Relaxed crystal structures

KAlTe2 (C2/c), relaxed in HSEsol:
{"group": "C2/c", "cell": {"a": 11.765, "b": 11.769, "c": 16.422, "beta": 100.34}, "sites": [["K", "8f", 0.464, 0.1874, 0.1105], ["K", "8f", 0.2161, 0.0611, 0.6172], ["Al", "8f", 0.3984, 0.1893, 0.8387], ["Al", "8f", 0.1456, 0.0636, 0.3389], ["Te", "4e", 0, 0.9277, 0.25], ["Te", "4e", 0, 0.4466, 0.25], ["Te", "8f", 0.2044, 0.4368, 0.065], ["Te", "8f", 0.2597, 0.1877, 0.2508], ["Te", "8f", 0.4542, 0.3139, 0.5623]]}

CaMg3Te4 (Pmn21), relaxed in HSEsol:
{"group": "Pmn2_1", "cell": {"a": 9.372, "b": 8.125, "c": 7.437}, "sites": [["Ca", "2a", 0, 0.8357, 0.5], ["Mg", "2a", 0, 0.1763, 0.0097], ["Mg", "4b", 0.2472, 0.6651, 0.0072], ["Te", "2a", 0, 0.8425, 0.9138], ["Te", "2a", 0, 0.1937, 0.3827], ["Te", "4b", 0.2654, 0.6552, 0.3797]]}

KMg2AlTe4 (P3121), relaxed in HSEsol:
{"group": "P3_121", "cell": {"a": 7.247, "c": 17.903}, "sites": [["K", "3b", 0.5161, 0, "5/6"], ["Al", "3a", 0.7341, 0, "1/3"], ["Mg", "6c", 0.0972, 0.6594, 0.411], ["Te", "6c", 0.1167, 0.323, 0.3437], ["Te", "6c", 0.499, 0.9958, 0.4435]]}

CsAlTe2 (C2/c), relaxed in HSEsol:
{"group": "C2/c", "cell": {"a": 8.194, "b": 13.129, "c": 6.501, "beta": 113.69}, "sites": [["Cs", "4e", 0, 0.365, 0.25], ["Al", "4e", 0, 0.9966, 0.25], ["Te", "8f", 0.1906, 0.1109, 0.1026]]}

NaAlTe2 (Pna21), relaxed in HSEsol:
{"group": "Pna2_1", "cell": {"a": 7.4, "b": 10.108, "c": 7.192}, "sites": [["Na", "4a", 0.0709, 0.616, 0.99], ["Al", "4a", 0.0629, 0.1261, 0.0171], ["Te", "4a", 0.0297, 0.1003, 0.3759], ["Te", "4a", 0.1004, 0.6576, 0.4171]]}

KAlTe2 (Pna21), relaxed in HSEsol:
{"group": "Pna2_1", "cell": {"a": 7.11, "b": 11.379, "c": 7.026}, "sites": [["K", "4a", -0.0139, 0.6225, 0.95], ["Al", "4a", 0.0519, 0.1257, 0.0209], ["Te", "4a", 0.0215, 0.0825, 0.3853], ["Te", "4a", 0.0984, 0.673, 0.4329]]}

NaAlTe2 (P3121), relaxed in HSEsol:
{"group": "P3_121", "cell": {"a": 7.343, "c": 8.268}, "sites": [["Na", "3b", 0.3269, 0, "5/6"], ["Al", "3a", 0.4511, 0, "1/3"], ["Te", "6c", 0.3963, 0.3159, 0.2578]]}

LiMg2AlTe4 (Pmn21), relaxed in HSEsol:
{"group": "Pmn2_1", "cell": {"a": 9.039, "b": 7.635, "c": 7.253}, "sites": [["Al", "2a", 0, 0.8269, 0.5], ["Li", "2a", 0, 0.1598, -0.0043], ["Mg", "4b", 0.2529, 0.672, 0.0001], ["Te", "2a", 0, 0.8263, 0.8595], ["Te", "2a", 0, 0.1471, 0.3749], ["Te", "4b", 0.2409, 0.6753, 0.3843]]}

LiMg2AlTe4 (Pc), relaxed in HSEsol:
{"group": "Pn", "cell": {"a": 8.849, "b": 7.736, "c": 7.271, "beta": 90.18}, "sites": [["Al", "2a", 0, 0.8309, 0.5], ["Mg", "2a", -0.0006, 0.1553, -0.0028], ["Li", "2a", 0.2532, 0.668, 0.0023], ["Mg", "2a", 0.7476, 0.6722, 0.0001], ["Te", "2a", 0.0053, 0.8223, 0.8587], ["Te", "2a", -0.0049, 0.1479, 0.3811], ["Te", "2a", 0.239, 0.6698, 0.3775], ["Te", "2a", 0.7595, 0.6683, 0.3834]]}

NaMg2AlTe4 (Pmn21), relaxed in HSEsol:
{"group": "Pmn2_1", "cell": {"a": 9.45, "b": 7.714, "c": 7.362}, "sites": [["Al", "2a", 0, 0.8181, 0.5], ["Na", "2a", 0, 0.1573, 0.9901], ["Mg", "4b", 0.2546, 0.6702, -0.0015], ["Te", "2a", 0, 0.7865, 0.852], ["Te", "2a", 0, 0.1449, 0.4059], ["Te", "4b", 0.226, 0.6694, 0.3753]]}
